Relaxed structures: Im-3m Ta(110) on Fm-3m HfN(100)

4 cells of Ta(110) on 3 of HfN(100), with [001] along [011]; the film is strained by +2.8% and −3.1% in the plane and +0.7% along its normal. The learned potential PET-MAD placed the film on the substrate, for up to three pairs of terminations. DFT then relaxed up to 6 Å on each side of the interface, with the rest of the substrate held and the rest of the film rigid, and the same atoms of each slab alone.

The interface (Hf18N18Ta20), relaxed in r2SCAN+rVV10:
56
Lattice="3.192 0 0 0 9.5759 0 0 0 38.4" pbc="T T F"
N 0.007 0 7.583
N 0.007 3.192 7.583
N 0.007 6.384 7.583
Hf 1.601 1.596 7.784
Hf 1.601 4.788 7.784
Hf 1.601 7.98 7.784
N 1.6 1.595 9.922
Hf 0.002 3.191 9.943
N 1.6 4.787 9.922
Hf 0.002 6.383 9.943
N 1.6 7.979 9.922
Hf 0.002 9.575 9.943
N 0 0 12.195
Hf 1.596 1.596 12.195
N 0 3.192 12.195
Hf 1.596 4.788 12.195
N 0 6.384 12.195
Hf 1.596 7.98 12.195
N 1.595 1.596 14.429
Hf 3.19 3.183 14.443
N 1.595 4.788 14.411
Hf 3.191 6.392 14.443
N 1.595 7.98 14.429
Hf 0.001 0 14.462
Hf 1.572 4.788 16.647
Hf 1.604 1.577 16.686
N 3.184 3.182 16.709
N 3.184 6.394 16.709
Hf 1.604 8 16.687
N 0.009 0 16.813
N 1.535 4.788 18.832
N 1.628 1.621 18.941
Hf 3.158 3.235 18.947
Hf 3.157 6.342 18.947
N 1.628 7.956 18.941
Hf 0.056 0.001 19.135
Ta 1.782 2.051 21.202
Ta 1.07 4.788 21.2
Ta 1.782 7.526 21.201
Ta 0.225 0.001 22.014
Ta 0.386 2.446 23.811
Ta 2.083 4.796 23.771
Ta 0.387 7.145 23.815
Ta 1.889 0.009 24.081
Ta 0.356 0.01 26.241
Ta 1.952 2.404 26.241
Ta 0.356 4.798 26.241
Ta 1.952 7.191 26.241
Ta 1.951 0.011 28.612
Ta 0.355 2.405 28.612
Ta 1.951 4.799 28.612
Ta 0.355 7.193 28.612
Ta 0.351 0.009 30.839
Ta 1.947 2.403 30.839
Ta 0.351 4.797 30.839
Ta 1.947 7.191 30.839

The strained slab of Im-3m Ta(110) alone (Ta20), relaxed in r2SCAN+rVV10:
20
Lattice="3.192 0 0 0 9.5759 0 0 0 22.4" pbc="T T F"
Ta 0.371 0.009 6.621
Ta 1.967 2.405 6.621
Ta 0.371 4.798 6.621
Ta 1.968 7.193 6.621
Ta 1.968 0.01 8.875
Ta 0.371 2.405 8.875
Ta 1.968 4.798 8.876
Ta 0.371 7.192 8.876
Ta 0.372 0.01 11.201
Ta 1.968 2.404 11.201
Ta 0.372 4.798 11.201
Ta 1.968 7.192 11.201
Ta 1.967 0.012 13.572
Ta 0.371 2.406 13.572
Ta 1.967 4.8 13.572
Ta 0.371 7.194 13.572
Ta 0.367 0.01 15.799
Ta 1.963 2.403 15.799
Ta 0.367 4.797 15.799
Ta 1.963 7.191 15.799
